Crystal record: K3RbMgP2 (R3m)

K3RbMgP2 was built from Rb4CdP2 (R-3m; itself a constructed crystal) by replacing 75% of the Rb by K in an ordered pattern, then replacing Cd by Mg.

How was it computed?
Structure relaxed by r2SCAN in the program VASP. Also run on that structure: the hybrid HSE06 (VASP). Relaxed separately: PBEsol (VASP).

Computing times, on virtual CPUs of a shared Intel Xeon server
Method | k-points | One run
r2SCAN (VASP) | 7×7×7 | 4.6 min on 4 CPUs
PBEsol (VASP) | 7×7×7 | 3.1 min on 1 CPU
HSE06 (VASP) | 4×4×4 | 5.5 min on 16 CPUs
One run is the wall time to compute the 7-atom cell from scratch, at fixed geometry with those k-points, plus any analysis of its bands, orbitals and charges, which differs between methods.

The formation energy's elemental references include orthorhombic P.

What does the calculation predict?
Property | Method and value
Band gap (eV) | r2SCAN gives 0.85, HSE06 gives 1.16, PBEsol gives 0.52
Formation energy (eV/atom) | r2SCAN gives −0.455, PBEsol gives −0.315
Volume per atom (Å³) | r2SCAN gives 37.81, PBEsol gives 36.75
Harmonic-mean electron mass (m_e) | r2SCAN gives 0.257, PBEsol gives 0.220
Harmonic-mean hole mass (m_e) | r2SCAN gives 2.59, PBEsol gives 2.29

In r2SCAN the gap is indirect; the valence edge is mainly P p; the conduction edge is mainly P s, K s and P p.

What is known of its stability?
At 0 K, the machine-learned potential PET-MAD-S 1.6 finds no imaginary vibration in a supercell of 28 atoms.

Where are the atoms?
data_K3RbMgP2
_symmetry_space_group_name_H-M 'R3m'
_symmetry_Int_Tables_number 160
_cell_length_a 5.77
_cell_length_b 5.77
_cell_length_c 27.543
_cell_angle_alpha 90
_cell_angle_beta 90
_cell_angle_gamma 120
loop_
_atom_site_label
_atom_site_fract_x
_atom_site_fract_y
_atom_site_fract_z
P1 0 0 0.0865
P2 0 0 0.9138
K1 0 0 0.2083
Rb1 0 0 0.7915
K2 0 0 0.3967
K3 0 0 0.6028
Mg1 0 0 0.0003